Relaxed crystal structures

Ra2MnReO6 (Fm-3m), relaxed in r2SCAN:
{"group": "Fm-3m", "cell": {"a": 8.281}, "sites": [["Ra", "8c", 0.25, 0.25, 0.25], ["Mn", "4a", 0, 0, 0], ["Re", "4b", 0.5, 0.5, 0.5], ["O", "24e", 0.2667, 0, 0]]}

LaMnGeO (P4/nmm), relaxed in r2SCAN:
{"group": "P4/nmm", "origin": 2, "cell": {"a": 4.195, "c": 8.742}, "sites": [["La", "2c", 0.25, 0.25, 0.133], ["Mn", "2b", 0.75, 0.25, 0.5], ["Ge", "2c", 0.25, 0.25, 0.6528], ["O", "2a", 0.75, 0.25, 0]]}

LaMnSiO (P4/nmm), relaxed in r2SCAN:
{"group": "P4/nmm", "origin": 2, "cell": {"a": 4.201, "c": 8.377}, "sites": [["La", "2c", 0.25, 0.25, 0.1396], ["Mn", "2b", 0.75, 0.25, 0.5], ["Si", "2c", 0.25, 0.25, 0.637], ["O", "2a", 0.75, 0.25, 0]]}

YMnSnO (P21/m), relaxed in r2SCAN:
{"group": "P2_1/m", "cell": {"a": 3.705, "b": 4.158, "c": 10.279, "beta": 91.8}, "sites": [["Y", "2e", 0.241, 0.25, 0.3945], ["Mn", "2e", 0.7762, 0.25, 0.0189], ["Sn", "2e", 0.2725, 0.25, 0.8099], ["O", "2e", 0.751, 0.25, 0.5077]]}

LaMnSnO (P4/nmm), relaxed in r2SCAN:
{"group": "P4/nmm", "origin": 2, "cell": {"a": 4.228, "c": 9.84}, "sites": [["La", "2c", 0.25, 0.25, 0.1161], ["Mn", "2b", 0.75, 0.25, 0.5], ["Sn", "2c", 0.25, 0.25, 0.6771], ["O", "2a", 0.75, 0.25, 0]]}

Co2MnO4 (Fd-3m), relaxed in r2SCAN:
{"group": "Fd-3m", "origin": 2, "cell": {"a": 8.148}, "sites": [["Mn", "8a", 0.125, 0.125, 0.125], ["Co", "16d", 0.5, 0.5, 0.5], ["O", "32e", 0.2653, 0.2653, 0.2653]]}

Ra2MnReO6 (P-6m2), relaxed in r2SCAN:
{"group": "P-6m2", "cell": {"a": 5.829, "c": 9.428}, "sites": [["Ra", "1e", "2/3", "1/3", 0], ["Ra", "1d", "1/3", "2/3", 0.5], ["Ra", "2g", 0, 0, 0.2552], ["Re", "2h", "1/3", "2/3", 0.1353], ["Mn", "2i", "2/3", "1/3", 0.3648], ["O", "3j", 0.1775, 0.8225, 0], ["O", "3k", 0.807, 0.193, 0.5], ["O", "6n", 0.5023, 0.4977, 0.2529]]}

Ra2MnReO6 (P-3m1), relaxed in r2SCAN:
{"group": "P-3m1", "cell": {"a": 5.904, "c": 5.016}, "sites": [["Ra", "2d", "1/3", "2/3", 0.7763], ["Mn", "1a", 0, 0, 0], ["Re", "1b", 0, 0, 0.5], ["O", "6i", 0.1479, 0.8521, 0.2369]]}
